Relaxed structures from a DFT study of Al(CH3)2 adsorbed on Al-terminated Al3Ta(110)

They can include metastable forms and reference structures, such as a clean host or a free molecule. Learned potentials proposed many of the starting structures, and made any amorphous part.

A slab (Al67C2H6Ta18), relaxed in rev-vdW-DF2 with the first 48 atoms held:
93
Lattice="10.8783 0 0 -2.7196 12.8247 0 0 0 25" pbc="T T F"
Al 1.36 2.138 6
Al 4.079 2.138 6
Al 6.799 2.138 6
Al 9.518 2.138 6
Al -1.36 6.412 6
Al 1.36 6.412 6
Al 4.079 6.412 6
Al 6.799 6.412 6
Al -1.36 10.687 6
Al 1.36 10.687 6
Al 4.079 10.687 6
Al 6.799 10.687 6
Al 0 0 7.36
Ta 2.72 0 7.36
Al 5.439 0 7.36
Ta 8.159 0 7.36
Ta 0 4.275 7.36
Al 2.72 4.275 7.36
Ta 5.439 4.275 7.36
Al 8.159 4.275 7.36
Al 0 8.55 7.36
Ta 2.72 8.55 7.36
Al 5.439 8.55 7.36
Ta 8.159 8.55 7.36
Al 1.36 2.138 8.72
Al 4.079 2.138 8.72
Al 6.799 2.138 8.72
Al 9.518 2.138 8.72
Al -1.36 6.412 8.72
Al 1.36 6.412 8.72
Al 4.079 6.412 8.72
Al 6.799 6.412 8.72
Al -1.36 10.687 8.72
Al 1.36 10.687 8.72
Al 4.079 10.687 8.72
Al 6.799 10.687 8.72
Ta 0 0 10.079
Al 2.72 0 10.079
Ta 5.439 0 10.079
Al 8.159 0 10.079
Al 0 4.275 10.079
Ta 2.72 4.275 10.079
Al 5.439 4.275 10.079
Ta 8.159 4.275 10.079
Ta 0 8.55 10.079
Al 2.72 8.55 10.079
Ta 5.439 8.55 10.079
Al 8.159 8.55 10.079
Al 1.363 2.132 11.395
Al 4.082 2.136 11.438
Al 6.797 2.145 11.403
Al 9.521 2.135 11.409
Al -1.357 6.415 11.413
Al 1.362 6.412 11.416
Al 4.078 6.408 11.414
Al 6.799 6.415 11.392
Al -1.361 10.685 11.412
Al 1.359 10.69 11.414
Al 4.077 10.686 11.416
Al 6.799 10.686 11.411
Ta 2.706 0.004 12.783
Ta 0.006 4.275 12.784
Ta 5.445 4.275 12.81
Ta 2.718 8.553 12.789
Ta 8.161 8.555 12.787
Ta 5.438 12.82 12.778
Al 5.431 0.01 13.027
Al 2.718 4.243 12.99
Al 8.178 4.28 12.973
Al 0.002 8.552 13.012
Al 5.439 8.563 13.016
Al 8.146 12.811 12.993
Al 1.319 2.114 14.007
Al 6.848 2.101 14.015
Al 4.06 6.44 14.045
Al 6.823 6.438 14.006
Al -1.357 10.696 14.048
Al 9.522 2.137 14.052
Al -1.35 6.415 14.053
Al 1.359 6.407 14.059
Al 1.357 10.695 14.055
Al 4.077 10.689 14.055
Al 6.798 10.685 14.055
Al 4.027 2.076 14.191
Al 5.276 3.997 15.483
H 3.559 1.421 16.294
C 4.041 2.412 16.379
H 3.279 3.058 16.85
H 6.64 5.613 16.99
H 4.853 2.241 17.107
C 5.962 4.763 17.168
H 6.516 4.012 17.756
H 5.134 5.128 17.799

A slab (Al67C2H6Ta18), relaxed in rev-vdW-DF2 with the first 48 atoms held:
93
Lattice="10.8783 0 0 -2.7196 12.8247 0 0 0 25" pbc="T T F"
Al 1.36 2.138 6
Al 4.079 2.138 6
Al 6.799 2.138 6
Al 9.518 2.138 6
Al -1.36 6.412 6
Al 1.36 6.412 6
Al 4.079 6.412 6
Al 6.799 6.412 6
Al -1.36 10.687 6
Al 1.36 10.687 6
Al 4.079 10.687 6
Al 6.799 10.687 6
Al 0 0 7.36
Ta 2.72 0 7.36
Al 5.439 0 7.36
Ta 8.159 0 7.36
Ta 0 4.275 7.36
Al 2.72 4.275 7.36
Ta 5.439 4.275 7.36
Al 8.159 4.275 7.36
Al 0 8.55 7.36
Ta 2.72 8.55 7.36
Al 5.439 8.55 7.36
Ta 8.159 8.55 7.36
Al 1.36 2.138 8.72
Al 4.079 2.138 8.72
Al 6.799 2.138 8.72
Al 9.518 2.138 8.72
Al -1.36 6.412 8.72
Al 1.36 6.412 8.72
Al 4.079 6.412 8.72
Al 6.799 6.412 8.72
Al -1.36 10.687 8.72
Al 1.36 10.687 8.72
Al 4.079 10.687 8.72
Al 6.799 10.687 8.72
Ta 0 0 10.079
Al 2.72 0 10.079
Ta 5.439 0 10.079
Al 8.159 0 10.079
Al 0 4.275 10.079
Ta 2.72 4.275 10.079
Al 5.439 4.275 10.079
Ta 8.159 4.275 10.079
Ta 0 8.55 10.079
Al 2.72 8.55 10.079
Ta 5.439 8.55 10.079
Al 8.159 8.55 10.079
Al 1.361 2.138 11.412
Al 4.079 2.138 11.413
Al 6.801 2.138 11.409
Al 9.515 2.138 11.408
Al -1.358 6.414 11.412
Al 1.36 6.412 11.412
Al 4.077 6.411 11.412
Al 6.799 6.412 11.414
Al -1.36 10.687 11.413
Al 1.358 10.687 11.412
Al 4.083 10.686 11.408
Al 6.796 10.687 11.409
Ta 2.719 0 12.78
Ta 8.158 0 12.796
Ta 0.001 4.28 12.79
Ta 5.437 4.277 12.788
Ta 2.717 8.545 12.79
Ta 8.16 8.548 12.788
Al 0.004 0 12.98
Al 5.434 0 12.979
Al 2.72 4.275 13.009
Al 8.158 4.281 13.012
Al 5.439 8.544 13.013
Al -0.001 8.55 13.009
Al 6.776 2.16 14.041
Al 9.54 2.16 14.039
Al 1.359 6.412 14.05
Al 4.056 10.665 14.039
Al 6.82 10.666 14.042
Al 1.366 2.134 14.051
Al 4.071 2.133 14.051
Al 4.08 6.413 14.053
Al 6.798 6.412 14.055
Al 9.517 6.412 14.053
Al -1.353 10.692 14.052
Al 1.352 10.691 14.051
Al 8.149 0.002 15.657
H 10.743 0.014 16.311
H 2.832 12.813 16.298
C 9.768 0.02 16.823
C 3.804 12.809 16.815
H 6.552 0.861 17.486
H 9.734 0.91 17.475
H 3.834 11.919 17.468
H 7.016 11.969 17.495

A slab (Al67C2H6Ta18), relaxed in rev-vdW-DF2 with the first 48 atoms held:
93
Lattice="10.8783 0 0 -2.7196 12.8247 0 0 0 25" pbc="T T F"
Al 1.36 2.138 6
Al 4.079 2.138 6
Al 6.799 2.138 6
Al 9.518 2.138 6
Al -1.36 6.412 6
Al 1.36 6.412 6
Al 4.079 6.412 6
Al 6.799 6.412 6
Al -1.36 10.687 6
Al 1.36 10.687 6
Al 4.079 10.687 6
Al 6.799 10.687 6
Al 0 0 7.36
Ta 2.72 0 7.36
Al 5.439 0 7.36
Ta 8.159 0 7.36
Ta 0 4.275 7.36
Al 2.72 4.275 7.36
Ta 5.439 4.275 7.36
Al 8.159 4.275 7.36
Al 0 8.55 7.36
Ta 2.72 8.55 7.36
Al 5.439 8.55 7.36
Ta 8.159 8.55 7.36
Al 1.36 2.138 8.72
Al 4.079 2.138 8.72
Al 6.799 2.138 8.72
Al 9.518 2.138 8.72
Al -1.36 6.412 8.72
Al 1.36 6.412 8.72
Al 4.079 6.412 8.72
Al 6.799 6.412 8.72
Al -1.36 10.687 8.72
Al 1.36 10.687 8.72
Al 4.079 10.687 8.72
Al 6.799 10.687 8.72
Ta 0 0 10.079
Al 2.72 0 10.079
Ta 5.439 0 10.079
Al 8.159 0 10.079
Al 0 4.275 10.079
Ta 2.72 4.275 10.079
Al 5.439 4.275 10.079
Ta 8.159 4.275 10.079
Ta 0 8.55 10.079
Al 2.72 8.55 10.079
Ta 5.439 8.55 10.079
Al 8.159 8.55 10.079
Al 1.361 2.141 11.414
Al 4.077 2.137 11.416
Al 6.797 2.135 11.413
Al 9.519 2.134 11.393
Al -1.358 6.405 11.403
Al 1.356 6.414 11.438
Al 4.077 6.418 11.395
Al 6.797 6.414 11.409
Al -1.358 10.689 11.416
Al 1.361 10.685 11.414
Al 4.081 10.689 11.412
Al 6.799 10.689 11.411
Ta -0.006 4.275 12.811
Ta 5.433 4.275 12.784
Ta 2.733 8.546 12.783
Ta 8.16 8.554 12.778
Ta 0.002 12.822 12.789
Ta 5.437 12.82 12.787
Al 2.721 4.307 12.988
Al 8.139 4.269 12.974
Al 0.008 8.539 13.025
Al 5.451 8.564 12.993
Al 2.717 12.822 13.012
Al 8.159 12.811 13.016
Al 1.379 2.11 14.046
Al 9.494 2.111 14.006
Al 4.12 6.436 14.007
Al 9.469 6.448 14.015
Al 4.076 10.678 14.049
Al 4.08 2.143 14.059
Al 6.789 2.135 14.053
Al 6.795 6.412 14.052
Al -1.357 10.685 14.056
Al 1.362 10.679 14.056
Al 6.8 10.689 14.055
Al 1.413 6.474 14.192
Al 0.165 4.55 15.482
H 1.88 7.13 16.295
C 1.399 6.138 16.378
H 2.162 5.492 16.848
H 9.715 2.916 17.003
H 0.587 6.306 17.107
C -0.522 3.795 17.171
H 9.764 4.541 17.727
H 0.306 3.481 17.828
